Relaxed surfaces of SnMg2Te4 (I-4)

Miller indices refer to the conventional cell with roughly a = 6.2 Å, c = 12.4 Å. A slab's termination, or an adsorbate's site, needn't be the most stable one. Unless it was free, the lattice is the bulk crystal's, which may come from another functional.

A (001) slab (12 Mg, 6 Sn and 24 Te atoms), relaxed in r2SCAN+rVV10 with the first 24 atoms held:
42
Lattice="8.8299 0 0 0 8.8299 0 0 0 32.9799" pbc="T T F"
Te 2.238 0.206 11.972
Te 2.177 4.209 11.972
Te 6.653 4.621 11.972
Te 6.592 8.624 11.972
Mg 6.622 2.207 13.38
Mg 2.207 6.622 13.38
Te 0.206 2.177 14.788
Te 4.209 2.238 14.788
Te 4.621 6.592 14.788
Te 8.624 6.653 14.788
Sn 0 0 16.49
Mg 4.415 0 16.49
Mg 0 4.415 16.49
Sn 4.415 4.415 16.49
Te 6.653 0.206 18.192
Te 6.592 4.209 18.192
Te 2.238 4.621 18.192
Te 2.177 8.624 18.192
Mg 2.207 2.207 19.6
Mg 6.622 6.622 19.6
Te 4.621 2.177 21.008
Te 8.624 2.238 21.008
Te 0.206 6.592 21.008
Te 4.209 6.653 21.008
Te 4.462 2.157 8.431
Te 8.783 2.257 8.431
Te 0.129 6.6 8.609
Te 4.286 6.645 8.609
Mg 6.622 6.622 9.946
Sn 4.313 0.137 10.173
Mg 0.109 0.163 10.191
Sn 0.102 4.278 10.173
Mg 4.306 4.252 10.191
Sn 0.138 4.516 22.807
Mg 4.253 4.524 22.789
Mg 0.162 8.721 22.789
Sn 4.277 8.729 22.807
Mg 6.622 2.207 23.034
Te 6.647 4.544 24.371
Te 6.598 8.701 24.371
Te 2.256 0.046 24.55
Te 2.159 4.369 24.55

A (114) slab (8 Mg, 4 Sn and 16 Te atoms), relaxed in r2SCAN+rVV10 with the first 14 atoms held:
28
Lattice="8.8299 0 0 4.415 10.8007 0 0 0 23.5948" pbc="T T F"
Te 6.653 6.352 9.703
Mg 6.622 3.568 9.941
Te 11.007 6.016 9.939
Mg 4.415 7.164 11.212
Sn 8.83 7.164 11.212
Te 9.035 9.924 11.35
Te 4.209 9.974 11.315
Te 2.238 2.743 12.245
Te 6.592 2.407 12.482
Mg 6.622 10.76 12.483
Sn 4.415 3.555 13.755
Mg 8.83 3.555 13.755
Te 4.621 6.314 13.892
Te 8.624 6.364 13.857
Te 6.715 9.905 7.337
Te 11.14 10.24 7.256
Mg 4.346 0.596 8.444
Sn 0.231 0.259 8.59
Te 4.306 3.27 8.619
Te 9.209 2.882 9.215
Mg 11.018 8.816 9.523
Mg 11.045 7.509 14.424
Te 6.641 9.551 15.027
Te 11.335 10.136 15.177
Mg 4.399 0.218 15.651
Te 9.716 2.793 16.419
Te 3.738 2.822 16.515
Sn 4.796 10.68 16.912

A (211) slab (8 Mg, 4 Sn and 16 Te atoms), relaxed in r2SCAN+rVV10 with the first 10 atoms held:
28
Lattice="7.6276 0 0 -0.0388 11.6682 0 0 0 24.9447" pbc="T T F"
Te 6.579 3.242 10.903
Mg 7.589 9.998 11.247
Te 4.906 10.697 11.755
Mg 6.33 5.83 11.928
Te 3.785 6.908 12.336
Sn 5.072 1.662 12.609
Te 2.424 2.471 12.718
Te 1.468 9.907 13.628
Mg 2.517 4.995 13.971
Te 7.461 5.694 14.479
Te 4.882 0.705 7.332
Sn 6.878 10.355 7.618
Te 4.04 8.328 8.125
Te 2.261 4.177 8.748
Mg 4.648 2.918 8.918
Mg 3.469 10.789 9.189
Te 0.953 0.167 9.451
Sn 2.632 6.662 9.809
Te 7.568 7.476 9.986
Mg 1.129 0.802 14.637
Te 6.242 1.952 15.156
Sn 0.025 8.31 15.245
Te 5.025 9.017 15.502
Mg 4.572 11.624 16.054
Te 3.374 4.595 16.574
Mg 3.52 7.17 16.83
Te 2.122 0.051 17.312
Te 1.433 8.982 17.68
